Relaxed structures from a DFT study of interstitial Cl inside the layer in free-standing monolayer BiOCl

They can include metastable forms and reference structures, such as a clean host or a free molecule. Learned potentials proposed many of the starting structures, and made any amorphous part.

A slab (Bi50Cl51O50, charge -1), relaxed in r2SCAN+rVV10:
151
Lattice="19.2536 0 0 0 19.2536 0 0 0 21" pbc="T T F"
Cl 17.328 17.341 6.861
Cl 0.035 0.047 8.767
Cl 3.904 0.042 8.77
Cl 7.702 0.015 8.795
Cl 11.499 0.042 8.77
Cl 15.367 0.048 8.767
Cl 0.03 3.916 8.77
Cl 3.876 3.888 8.787
Cl 7.702 3.874 8.796
Cl 11.528 3.887 8.787
Cl 15.373 3.915 8.77
Cl 0.003 7.713 8.795
Cl 3.862 7.713 8.796
Cl 7.702 7.713 8.8
Cl 11.541 7.713 8.796
Cl 15.4 7.712 8.795
Cl 0.03 11.51 8.77
Cl 3.876 11.538 8.787
Cl 11.528 11.539 8.786
Cl 15.373 11.51 8.769
Cl 7.702 11.552 8.796
Cl 0.036 15.379 8.767
Cl 3.904 15.384 8.77
Cl 7.702 15.411 8.795
Cl 11.499 15.384 8.769
Cl 15.367 15.378 8.767
Bi 17.329 17.339 9.392
Bi 5.782 1.935 10.195
Bi 9.621 1.936 10.195
Bi 1.955 1.966 10.177
Bi 13.448 1.966 10.177
Bi 17.328 1.966 10.17
Bi 1.924 5.793 10.195
Bi 5.778 5.789 10.202
Bi 9.625 5.789 10.202
Bi 13.479 5.793 10.195
Bi 17.328 5.79 10.194
Bi 1.924 9.632 10.194
Bi 5.778 9.636 10.202
Bi 9.625 9.636 10.202
Bi 13.479 9.632 10.194
Bi 17.329 9.636 10.194
Bi 1.955 13.46 10.177
Bi 5.782 13.49 10.194
Bi 9.621 13.49 10.194
Bi 13.448 13.459 10.177
Bi 17.328 13.459 10.169
Bi 1.955 17.34 10.17
Bi 5.779 17.34 10.194
Bi 9.625 17.34 10.194
Bi 13.448 17.34 10.17
O 1.955 0.034 11.4
O 13.448 0.033 11.4
O 17.328 0.085 11.359
O 0.022 1.967 11.4
O 15.381 1.967 11.4
O 0.022 13.459 11.4
O 15.381 13.459 11.4
O 17.328 15.341 11.358
O 1.955 15.392 11.4
O 13.448 15.392 11.4
O 0.074 17.34 11.359
O 15.329 17.34 11.359
O 5.778 0.013 11.455
O 9.625 0.013 11.455
O 7.702 1.939 11.468
O 3.862 1.955 11.452
O 11.541 1.955 11.452
O 1.944 3.874 11.452
O 5.784 3.87 11.465
O 9.619 3.87 11.464
O 13.46 3.874 11.452
O 17.328 3.864 11.452
O 0.002 5.789 11.455
O 3.858 5.796 11.464
O 7.702 5.792 11.472
O 11.545 5.795 11.465
O 15.401 5.789 11.455
O 1.927 7.713 11.468
O 5.781 7.713 11.472
O 9.622 7.713 11.472
O 13.476 7.713 11.468
O 17.328 7.713 11.459
O 0.002 9.636 11.455
O 3.858 9.63 11.464
O 7.702 9.634 11.472
O 11.545 9.63 11.464
O 15.401 9.637 11.455
O 1.943 11.552 11.452
O 5.784 11.556 11.464
O 9.619 11.556 11.464
O 13.46 11.552 11.452
O 17.328 11.562 11.451
O 3.862 13.471 11.452
O 7.702 13.487 11.467
O 11.541 13.471 11.452
O 5.778 15.412 11.455
O 9.625 15.412 11.455
O 3.852 17.34 11.452
O 7.702 17.34 11.459
O 11.551 17.34 11.451
Bi 15.458 15.469 12.576
Bi 19.199 15.469 12.576
Bi 15.458 19.21 12.577
Bi 19.199 19.21 12.577
Bi 3.827 0.014 12.715
Bi 7.702 0.011 12.723
Bi 11.577 0.015 12.715
Bi 0.003 3.838 12.715
Bi 15.4 3.838 12.715
Bi 3.854 3.866 12.729
Bi 7.701 3.864 12.729
Bi 11.548 3.866 12.729
Bi 0 7.713 12.723
Bi 3.853 7.713 12.729
Bi 7.701 7.713 12.735
Bi 11.55 7.713 12.729
Bi 15.403 7.713 12.723
Bi 0.004 11.588 12.715
Bi 3.855 11.56 12.729
Bi 7.701 11.561 12.729
Bi 11.548 11.559 12.729
Bi 15.4 11.588 12.715
Bi 3.827 15.411 12.715
Bi 7.702 15.415 12.723
Bi 11.577 15.411 12.715
Cl 17.329 17.34 14.034
Cl 5.776 1.938 14.123
Cl 9.627 1.938 14.123
Cl 1.939 1.951 14.089
Cl 13.464 1.95 14.089
Cl 17.329 1.968 14.086
Cl 1.926 5.788 14.123
Cl 5.779 5.79 14.139
Cl 9.625 5.79 14.139
Cl 13.477 5.787 14.123
Cl 17.328 5.783 14.112
Cl 1.926 9.638 14.123
Cl 5.779 9.636 14.138
Cl 9.625 9.636 14.138
Cl 13.477 9.638 14.123
Cl 17.328 9.642 14.112
Cl 1.938 13.475 14.088
Cl 5.776 13.488 14.123
Cl 9.627 13.488 14.123
Cl 13.464 13.476 14.089
Cl 17.329 13.458 14.086
Cl 1.956 17.34 14.086
Cl 5.772 17.34 14.112
Cl 9.631 17.34 14.112
Cl 13.447 17.34 14.086

A slab (Bi50Cl51O50, charge -1), relaxed in rev-vdW-DF2:
151
Lattice="19.3842 0 0 0 19.3842 0 0 0 21" pbc="T T F"
Cl 17.446 17.446 6.916
Cl 3.928 0.031 8.667
Cl 7.754 0.004 8.691
Cl 11.58 0.03 8.667
Cl 0.072 0.073 8.688
Cl 15.435 0.072 8.688
Cl 0.031 3.928 8.667
Cl 3.904 3.904 8.686
Cl 7.754 3.889 8.696
Cl 11.604 3.904 8.686
Cl 15.477 3.928 8.667
Cl 0.004 7.754 8.691
Cl 3.889 7.754 8.696
Cl 7.754 7.754 8.699
Cl 11.619 7.754 8.696
Cl 15.503 7.753 8.691
Cl 0.03 11.58 8.667
Cl 3.904 11.604 8.685
Cl 7.754 11.619 8.696
Cl 11.604 11.604 8.685
Cl 15.477 11.58 8.667
Cl 0.073 15.435 8.688
Cl 15.435 15.435 8.688
Cl 3.928 15.477 8.667
Cl 7.754 15.504 8.691
Cl 11.58 15.477 8.667
Bi 17.445 17.445 9.512
Bi 5.82 1.939 10.102
Bi 9.687 1.94 10.102
Bi 1.958 1.958 10.072
Bi 13.549 1.958 10.072
Bi 17.446 1.968 10.057
Bi 1.94 5.82 10.102
Bi 5.817 5.817 10.11
Bi 9.69 5.818 10.11
Bi 13.568 5.82 10.102
Bi 17.446 5.82 10.098
Bi 1.94 9.687 10.102
Bi 5.817 9.69 10.11
Bi 9.69 9.69 10.11
Bi 13.568 9.687 10.102
Bi 17.446 9.687 10.098
Bi 1.958 13.549 10.072
Bi 13.549 13.549 10.072
Bi 17.446 13.539 10.058
Bi 5.82 13.568 10.102
Bi 9.687 13.568 10.102
Bi 1.968 17.446 10.057
Bi 5.82 17.446 10.098
Bi 9.687 17.446 10.098
Bi 13.539 17.446 10.058
O 1.966 0.016 11.321
O 13.541 0.016 11.322
O 17.446 0.051 11.253
O 0.016 1.966 11.321
O 15.491 1.966 11.321
O 0.016 13.541 11.322
O 15.491 13.541 11.321
O 1.966 15.491 11.321
O 13.541 15.491 11.322
O 17.446 15.457 11.253
O 0.051 17.446 11.253
O 15.457 17.446 11.253
O 5.818 0 11.375
O 9.69 0 11.375
O 7.754 1.94 11.39
O 3.89 1.952 11.375
O 11.617 1.952 11.375
O 1.952 3.89 11.375
O 5.822 3.884 11.387
O 9.685 3.884 11.387
O 13.555 3.89 11.375
O 17.446 3.879 11.365
O 0.001 5.818 11.375
O 3.884 5.822 11.387
O 7.754 5.819 11.395
O 11.624 5.822 11.387
O 15.507 5.818 11.375
O 1.94 7.754 11.39
O 5.819 7.754 11.395
O 9.688 7.754 11.395
O 13.567 7.754 11.39
O 17.446 7.754 11.379
O 0 9.69 11.375
O 3.884 9.685 11.387
O 7.754 9.688 11.395
O 11.624 9.685 11.387
O 15.507 9.69 11.375
O 1.952 11.617 11.375
O 5.822 11.624 11.387
O 9.685 11.624 11.387
O 13.555 11.617 11.375
O 17.446 11.628 11.366
O 3.89 13.555 11.375
O 7.754 13.567 11.39
O 11.617 13.555 11.375
O 5.818 15.507 11.375
O 9.69 15.507 11.376
O 3.879 17.446 11.365
O 7.754 17.446 11.379
O 11.628 17.446 11.366
Bi 15.552 15.552 12.511
Bi 19.339 15.552 12.512
Bi 15.552 19.339 12.512
Bi 19.339 19.339 12.512
Bi 3.857 0.003 12.645
Bi 11.651 0.003 12.646
Bi 0.003 3.857 12.645
Bi 15.504 3.857 12.645
Bi 0.003 11.651 12.646
Bi 15.504 11.651 12.646
Bi 3.857 15.504 12.646
Bi 11.651 15.504 12.646
Bi 7.754 0 12.66
Bi 3.877 3.877 12.663
Bi 7.754 3.878 12.668
Bi 11.63 3.877 12.663
Bi 0 7.754 12.66
Bi 3.879 7.754 12.668
Bi 7.754 7.754 12.674
Bi 11.629 7.754 12.668
Bi 15.508 7.754 12.66
Bi 3.877 11.631 12.663
Bi 7.754 11.629 12.668
Bi 11.63 11.63 12.663
Bi 7.754 15.507 12.66
Cl 1.944 1.944 14.031
Cl 13.564 1.943 14.031
Cl 17.446 1.945 14.016
Cl 1.944 13.564 14.031
Cl 13.564 13.564 14.031
Cl 17.446 13.562 14.016
Cl 1.945 17.446 14.016
Cl 13.562 17.446 14.016
Cl 17.446 17.446 13.967
Cl 5.815 1.937 14.069
Cl 9.692 1.936 14.069
Cl 1.937 5.815 14.069
Cl 5.817 5.817 14.083
Cl 9.691 5.816 14.083
Cl 13.571 5.815 14.069
Cl 17.446 5.811 14.057
Cl 1.936 9.692 14.07
Cl 5.817 9.691 14.083
Cl 9.691 9.691 14.084
Cl 13.571 9.692 14.07
Cl 17.446 9.696 14.057
Cl 5.815 13.571 14.07
Cl 9.692 13.571 14.07
Cl 5.811 17.446 14.057
Cl 9.696 17.446 14.057
